Relaxed point defects in CdAlBSe4 (I-4)

Each is one defect in a periodic cell, named by the atoms that it adds and removes. Nearby atoms may have rearranged, and its site needn't be the most stable one. Unless it was free, the lattice is the bulk crystal's, which may come from another functional.

One Cd vacancy (Al9B9Cd8Se36, net moment 2 μB), relaxed in r2SCAN+rVV10:
62
Lattice="-8.7515 -2.9172 -4.8261 11.6686 -5.8343 0 8.7515 -8.7515 14.4784" pbc="T T T"
Se -4.283 -4.676 -3.457
B 2.918 -5.856 -2.467
B -2.921 -5.855 -2.431
Se 4.112 -10.25 -1.471
Se 4.106 -4.463 -1.482
Se 7.53 -7.276 -1.445
Se 1.731 -7.217 -1.433
Se -1.75 -4.469 -1.426
Al 2.907 -2.89 -0.085
Al 2.917 -8.75 -0.031
Cd 0.012 -5.829 -0.014
Cd 5.82 -5.84 -0.017
Al -2.914 -2.934 0.013
Se 10.34 -7.491 1.279
Se 7.21 -9.961 1.426
Se -1.384 -7.565 1.408
Se 4.45 -7.584 1.409
Se 1.396 -4.074 1.371
Se 7.212 -4.125 1.411
B 0.004 -2.854 2.318
B 5.836 -8.763 2.412
B 0.005 -8.749 2.397
Se 10.49 -10.085 3.347
Se 6.998 -13.189 3.441
Se 4.644 -10.132 3.432
Se 1.189 -7.355 3.384
Se 7.024 -7.376 3.402
Se 4.639 -4.312 3.395
Cd 8.755 -8.763 4.823
Cd 2.901 -8.739 4.835
Al 0.006 -5.803 4.781
Al 5.835 -5.832 4.815
Cd 2.894 -2.902 4.788
Al 5.794 -11.675 4.873
Se 10.157 -12.847 6.214
Se 13.202 -10.478 6.232
Se 4.3 -7.006 6.248
Se 10.14 -7.017 6.228
Se 7.376 -10.502 6.254
Se 1.499 -10.445 6.265
B 8.772 -11.685 7.239
B 14.586 -11.655 7.249
B 2.865 -11.62 7.307
Se 7.602 -13.091 8.215
Se 9.944 -10.286 8.235
Se 7.579 -7.22 8.228
Se 13.433 -13.032 8.281
Se 4.106 -10.238 8.269
Al 8.779 -14.655 9.627
Cd 5.861 -11.679 9.63
Cd 5.837 -5.841 9.639
Al 14.597 -14.564 9.746
Cd 11.668 -11.666 9.669
Al 8.76 -8.75 9.661
Se 12.919 -15.811 10.901
Se 10.258 -13.397 11.065
Se 16.2 -13.395 11.148
Se 7.251 -9.966 11.075
Se 12.984 -9.913 11.137
B 5.877 -8.804 12.128
Se 18.746 -13.55 13.412
Se 10.433 -9.846 13.364
